SnCu3O4 (Pc)

This crystal was built from SnCu3O4 (I-42m; itself a constructed crystal) by rearranging the Cu and Sn atoms into a pattern of space group Pc.

How was it computed?
PBEsol: plane-wave DFT (VASP), gave the structure
MACE-MPA-0: machine-learned potential, relaxed for itself
r2SCAN: meta-GGA DFT (VASP), at the PBEsol geometry

Computing times, on virtual CPUs of a shared Intel Xeon server
Method | k-points | One run
PBEsol (VASP) | 6×6×5 | not given
r2SCAN (VASP) | 6×6×5 | not given
HSE06 (VASP) | 3×3×3 | not given
MACE-MPA-0 | n/a | under 1 s on 1 CPU
PBEsol+DMFT (w2dynamics) | 6×6×6 | 13 min on 16 CPUs
One run is the wall time to compute the 16-atom cell from scratch, at fixed geometry with those k-points, plus any analysis of its bands, orbitals and charges, which differs between methods. DMFT's k-points and times are for primitive cells, which can have fewer atoms, and one run covers its bands and all the iterations of its loop.

The spins were started parallel, and another order may lie lower.

What does the calculation predict?
Formation energy (eV/atom): PBEsol gives −0.749, MACE-MPA-0 gives −0.828
Spin moment per atom (μB): PBEsol gives 0.13, r2SCAN gives 0.14
Volume per atom (Å³): PBEsol gives 12.12, MACE-MPA-0 gives 12.89
Bulk modulus (GPa): MACE-MPA-0 gives 67

It has no band gap in PBEsol, and the states at the Fermi level are mainly Cu d and O p. Dynamical mean-field theory (PBEsol+DMFT in w2dynamics; U = 9.4 eV and J = 0.98 eV on Cu d; a static U of 8 eV on O p) describes the paramagnet at 600 K. Such results depend on U and J, and some true Mott insulators stay metals. The paramagnet is a Fermi liquid. It has a mass enhancement of 1.0 and no large unscreened d moment.

What is known of its stability?
At 0 K, MACE-MPA-0 finds no imaginary vibration at the zone centre.

Where are the atoms?
The crystal is monoclinic (Pc). Its primitive cell in POSCAR format:
SnCu3O4
1.0
-2.1946 2.1946 4.534
2.4486 -2.4486 4.7856
4.4868 4.4868 0
O Cu Sn
8 6 2
Direct
0.8743 0.3715 0.02
0.3764 0.8764 0.4996
0.4084 0.301 0.2806
0.8631 0.8888 0.7386
0.4084 0.801 0.9694
0.8631 0.3888 0.5114
0.8743 0.8715 0.23
0.3764 0.3764 0.7504
0.0586 0.0261 0.0013
0.4496 0.5355 0.47
0.0586 0.5261 0.2487
0.4496 0.0355 0.78
0.4808 0.9796 0.1952
0.4808 0.4796 0.0548
0.9895 0.5228 0.7731
0.9895 0.0228 0.4769